Relaxed structures: Imma BaAg2(011) on F-43m ZnSe(110)

5 cells of BaAg2(011) on 6 of ZnSe(110), with [01-1] along [001]; the film is strained by −2.4% and −3.2% in the plane and +3.2% along its normal. The learned potential PET-MAD placed the film on the substrate, for up to three pairs of terminations. DFT then relaxed up to 6 Å on each side of the interface, with the rest of the substrate held and the rest of the film rigid, and the same atoms of each slab alone.

The interface (40 Ag, 20 Ba, 60 Se and 60 Zn atoms), relaxed in r2SCAN+rVV10:
180
Lattice="0 11.2894 0 -11.9743 -5.6447 0 0 0 43.2" pbc="T T F"
Se -7.986 -1.288 6.636
Se -3.995 -1.288 6.636
Se -7.986 4.356 6.636
Se -3.995 4.357 6.636
Se -0.003 4.356 6.636
Se -0.003 10.001 6.636
Zn -9.983 -2.409 7.269
Zn -5.992 -2.409 7.269
Zn -9.983 3.236 7.269
Zn -5.992 3.236 7.269
Zn -2 3.236 7.269
Zn -2 8.88 7.269
Zn -7.982 -0.012 8.705
Zn -3.991 -0.012 8.705
Zn -7.982 5.633 8.705
Zn -3.991 5.633 8.705
Zn 0.001 5.633 8.705
Zn 0.001 11.277 8.705
Se -9.979 -4.237 8.806
Se -9.979 1.408 8.806
Se -5.988 1.408 8.806
Se -1.996 1.408 8.806
Se -5.988 7.052 8.806
Se -1.996 7.052 8.806
Zn -9.977 -2.812 10.805
Zn -5.986 -2.812 10.805
Se -7.982 -1.393 10.761
Se -3.991 -1.393 10.761
Zn -9.977 2.833 10.805
Zn -5.986 2.833 10.805
Zn -1.994 2.833 10.805
Se -7.982 4.252 10.761
Se -3.991 4.252 10.761
Se 0 4.252 10.761
Zn -1.994 8.478 10.805
Se 0 9.897 10.761
Se -9.979 -4.234 12.775
Zn -7.983 0 12.775
Zn -3.991 0 12.775
Zn 0 0 12.775
Se -9.979 1.411 12.775
Se -5.987 1.411 12.775
Se -1.996 1.411 12.775
Zn -7.983 5.645 12.775
Zn -3.991 5.645 12.775
Zn 0 5.645 12.775
Se -5.987 7.056 12.775
Se -1.996 7.056 12.775
Zn -9.979 -2.822 14.77
Zn -5.987 -2.822 14.77
Se -7.983 -1.411 14.77
Se -3.991 -1.411 14.77
Zn -9.979 2.822 14.77
Zn -5.987 2.822 14.77
Zn -1.996 2.822 14.77
Se -7.983 4.234 14.77
Se -3.991 4.234 14.77
Se 0 4.234 14.77
Zn -1.996 8.467 14.77
Se 0 9.878 14.77
Se -9.979 -4.234 16.766
Zn -7.983 0 16.766
Zn -3.991 0 16.766
Zn 0 0 16.766
Se -9.979 1.411 16.766
Se -5.987 1.411 16.766
Se -1.996 1.411 16.766
Zn -7.983 5.645 16.766
Zn -3.991 5.645 16.766
Zn 0 5.645 16.766
Se -5.987 7.056 16.766
Se -1.996 7.056 16.766
Zn -9.979 -2.822 18.762
Zn -5.987 -2.822 18.762
Se -7.983 -1.411 18.762
Se -3.991 -1.411 18.762
Zn -9.979 2.822 18.762
Zn -5.987 2.822 18.762
Zn -1.996 2.822 18.762
Se -7.983 4.234 18.762
Se -3.991 4.234 18.762
Se 0 4.234 18.762
Zn -1.996 8.467 18.762
Se 0 9.878 18.762
Se -9.943 -4.27 20.718
Zn -7.986 0.033 20.741
Zn -3.981 0.077 20.702
Se -10.005 1.391 20.728
Se -5.964 7.001 20.688
Se -2.014 7.002 20.694
Zn -11.96 -5.638 20.762
Se -5.993 1.43 20.753
Se -1.966 1.425 20.751
Zn -7.959 5.584 20.82
Zn -0.011 5.601 20.802
Zn -3.988 5.527 20.895
Zn -5.948 -2.669 22.491
Zn -2.038 8.578 22.529
Zn -9.908 -2.828 22.659
Se -3.976 -1.27 22.733
Zn -10.012 2.782 22.712
Se -11.971 -1.502 22.812
Se -7.982 -1.348 22.762
Zn -5.94 2.707 22.838
Zn -2.011 2.727 22.817
Se -7.957 4.123 22.841
Se -11.959 4.247 22.781
Se -3.982 4.152 22.986
Se -5.82 7.087 24.316
Se -2.185 7.053 24.372
Se -9.701 -4.259 24.602
Se -10.216 1.376 24.684
Zn -7.693 5.688 24.739
Zn -0.268 5.681 24.708
Se -1.8 1.343 24.837
Zn -11.689 5.605 24.822
Zn -8.192 -0.095 24.881
Se -6.079 1.318 24.862
Zn -3.924 -0.205 24.967
Zn -4.026 5.709 25.242
Ba -11.231 -2.734 26.759
Ba -6.316 -2.613 26.841
Ba -3.895 2.72 26.773
Ba -8.49 2.852 26.753
Ba -1.349 8.666 26.796
Ag -6.189 5.234 26.934
Ag -1.549 5.235 27.027
Ag -10.974 5.167 27.327
Ag -8.719 -0.532 27.403
Ag -3.841 -0.609 27.512
Ag -11.132 0.571 28.132
Ag -3.886 6.143 28.092
Ag -8.538 6.181 28.096
Ag -6.265 0.603 28.278
Ag -1.446 0.612 28.255
Ag -11.002 3.149 29.336
Ag -6.235 3.262 29.309
Ag -1.502 3.254 29.311
Ag -8.688 -2.558 29.36
Ag -3.849 8.658 29.399
Ag -11.032 -1.406 30.412
Ag -6.245 -1.416 30.421
Ag -8.659 4.247 30.417
Ag -3.862 4.278 30.438
Ag -1.485 9.878 30.416
Ba -11.057 -4.775 30.547
Ba -6.282 6.5 30.544
Ba -1.428 6.506 30.522
Ba -8.657 0.881 30.559
Ba -3.86 0.911 30.601
Ba -8.649 -2.353 32.932
Ba -11.044 3.291 32.932
Ba -6.254 3.291 32.932
Ba -1.464 3.291 32.932
Ba -3.859 8.936 32.932
Ag -11.039 -0.066 33.035
Ag -6.25 -0.066 33.035
Ag -1.46 -0.066 33.035
Ag -8.645 5.578 33.035
Ag -3.855 5.578 33.035
Ag -11.038 -4.654 34.072
Ag -8.643 0.991 34.072
Ag -3.854 0.991 34.072
Ag -6.248 6.636 34.072
Ag -1.459 6.636 34.072
Ag -11.038 -2.16 35.372
Ag -6.248 -2.16 35.372
Ag -8.643 3.485 35.372
Ag -3.853 3.485 35.372
Ag -1.458 9.129 35.372
Ag -8.644 -1.043 36.064
Ag -3.854 -1.043 36.064
Ag -11.039 4.601 36.064
Ag -6.249 4.601 36.064
Ag -1.46 4.601 36.064
Ba -11.04 1.206 36.538
Ba -6.25 1.206 36.538
Ba -1.46 1.206 36.538
Ba -8.645 6.851 36.538
Ba -3.855 6.851 36.538

The strained slab of Imma BaAg2(011) alone (40 Ag and 20 Ba atoms), relaxed in r2SCAN+rVV10:
60
Lattice="0 11.2894 0 -11.9743 -5.6447 0 0 0 23.04" pbc="T T F"
Ba -11.028 -2.708 6.715
Ba -6.237 -2.711 6.715
Ba -8.638 2.927 6.716
Ba -3.85 2.931 6.714
Ba -1.453 8.576 6.718
Ag -8.634 -0.464 7.197
Ag -3.842 -0.459 7.195
Ag -11.034 5.182 7.182
Ag -6.247 5.186 7.184
Ag -1.454 5.189 7.172
Ag -11.033 0.65 7.881
Ag -6.241 0.65 7.883
Ag -1.448 0.663 7.87
Ag -8.641 6.297 7.875
Ag -3.849 6.291 7.883
Ag -8.632 -2.509 9.18
Ag -11.031 3.141 9.175
Ag -6.242 3.143 9.176
Ag -1.447 3.152 9.171
Ag -3.844 8.781 9.178
Ag -11.026 -1.449 10.23
Ag -6.238 -1.441 10.221
Ag -8.639 4.198 10.227
Ag -3.846 4.2 10.224
Ag -1.453 9.838 10.232
Ba -11.037 -4.816 10.319
Ba -8.636 0.828 10.329
Ba -3.844 0.836 10.325
Ba -6.247 6.476 10.325
Ba -1.457 6.473 10.322
Ba -8.641 -2.367 12.719
Ba -11.036 3.278 12.719
Ba -6.247 3.278 12.719
Ba -1.457 3.278 12.719
Ba -3.852 8.923 12.719
Ag -11.032 -0.08 12.823
Ag -6.242 -0.08 12.823
Ag -1.452 -0.08 12.823
Ag -8.637 5.565 12.823
Ag -3.847 5.565 12.823
Ag -11.031 -4.667 13.86
Ag -8.636 0.978 13.86
Ag -3.846 0.978 13.86
Ag -6.241 6.622 13.86
Ag -1.451 6.622 13.86
Ag -11.03 -2.174 15.159
Ag -6.24 -2.174 15.159
Ag -8.635 3.471 15.159
Ag -3.846 3.471 15.159
Ag -1.451 9.116 15.159
Ag -8.636 -1.057 15.852
Ag -3.847 -1.057 15.852
Ag -11.031 4.588 15.852
Ag -6.242 4.588 15.852
Ag -1.452 4.588 15.852
Ba -11.032 1.193 16.326
Ba -6.243 1.193 16.326
Ba -1.453 1.193 16.326
Ba -8.637 6.838 16.326
Ba -3.848 6.838 16.326
